Relaxed structures from a DFT study of the gas-phase reaction Si(CH3)3(OCH3) + Si(OOH)(OSiH3)3 → Si(CH3)3(OOSi(OSiH3)3) + CH3OH; second reactant: a molecular model of a hydroperoxide, surface modeled: silica

They can include metastable forms and fragments. Learned potentials proposed many of the starting structures.

The reactants' complex (4 C, 22 H, 6 O and 5 Si atoms, singlet), relaxed in ωB97X-D3(BJ):
37
pbc="F F F"
C -1.944 1.878 -1.105
H -2.709 2.461 -0.565
H -2.454 1.155 -1.759
H -1.351 2.562 -1.735
O -1.102 1.164 -0.208
Si -0.437 1.943 1.13
C 0.836 0.788 1.829
H 0.379 -0.176 2.1
H 1.281 1.226 2.737
H 1.641 0.599 1.105
C -1.8 2.271 2.36
H -2.271 1.328 2.682
H -2.586 2.921 1.944
H -1.396 2.77 3.255
C 0.323 3.55 0.564
H -0.432 4.248 0.167
H 0.818 4.049 1.413
H 1.081 3.38 -0.216
O -1.602 -1.509 -0.381
H -1.475 -0.536 -0.263
O -0.655 -2.023 0.583
Si 0.67 -2.336 -0.374
O 1.771 -2.961 0.623
Si 2.971 -2.49 1.637
H 3.901 -3.632 1.809
H 3.704 -1.331 1.066
H 2.403 -2.109 2.955
O 0.306 -3.386 -1.543
Si -1.032 -3.841 -2.388
H -2.122 -4.255 -1.474
H -0.632 -4.992 -3.236
H -1.489 -2.732 -3.263
O 1.248 -0.963 -1.011
Si 1.067 0.017 -2.311
H 1.391 1.407 -1.904
H 2.014 -0.405 -3.375
H -0.314 -0.042 -2.849
